Relaxed crystal structures

CaSnSe2 (Imma), relaxed in r2SCAN+rVV10:
{"group": "Imma", "cell": {"a": 5.959, "b": 5.957, "c": 23.885}, "sites": [["Sn", "4e", 0, 0.25, 0.1873], ["Sn", "4e", 0, 0.25, 0.9377], ["Ca", "4e", 0, 0.25, 0.4383], ["Ca", "4e", 0, 0.25, 0.6866], ["Se", "4e", 0, 0.25, 0.0625], ["Se", "4e", 0, 0.25, 0.3147], ["Se", "4e", 0, 0.25, 0.5623], ["Se", "4e", 0, 0.25, 0.8105]]}

Ca2PbSnSe4 (Imm2), relaxed in r2SCAN+rVV10:
{"group": "Imm2", "cell": {"a": 6.001, "b": 6.001, "c": 24.015}, "sites": [["Sn", "2a", 0, 0, 0.1873], ["Sn", "2a", 0, 0, 0.9377], ["Ca", "2a", 0, 0, 0.4384], ["Ca", "2a", 0, 0, 0.6867], ["Se", "2a", 0, 0, 0.0624], ["Se", "2a", 0, 0, 0.315], ["Se", "2a", 0, 0, 0.5623], ["Se", "2a", 0, 0, 0.8105], ["Pb", "2b", 0, 0.5, 0.0635], ["Pb", "2b", 0, 0.5, 0.8115], ["Ca", "2b", 0, 0.5, 0.3141], ["Ca", "2b", 0, 0.5, 0.561], ["Se", "2b", 0, 0.5, 0.9376], ["Se", "2b", 0, 0.5, 0.1917], ["Se", "2b", 0, 0.5, 0.4377], ["Se", "2b", 0, 0.5, 0.6831]]}

CaSnSe2 (I41/amd), relaxed in r2SCAN+rVV10:
{"group": "I4_1/amd", "origin": 1, "cell": {"a": 5.958, "c": 35.8}, "sites": [["Sn", "4a", 0, 0, 0], ["Sn", "8e", 0, 0, 0.1664], ["Ca", "4b", 0, 0, 0.5], ["Ca", "8e", 0, 0, 0.334], ["Se", "8e", 0, 0, 0.0836], ["Se", "8e", 0, 0, 0.2516], ["Se", "8e", 0, 0, 0.4168]]}
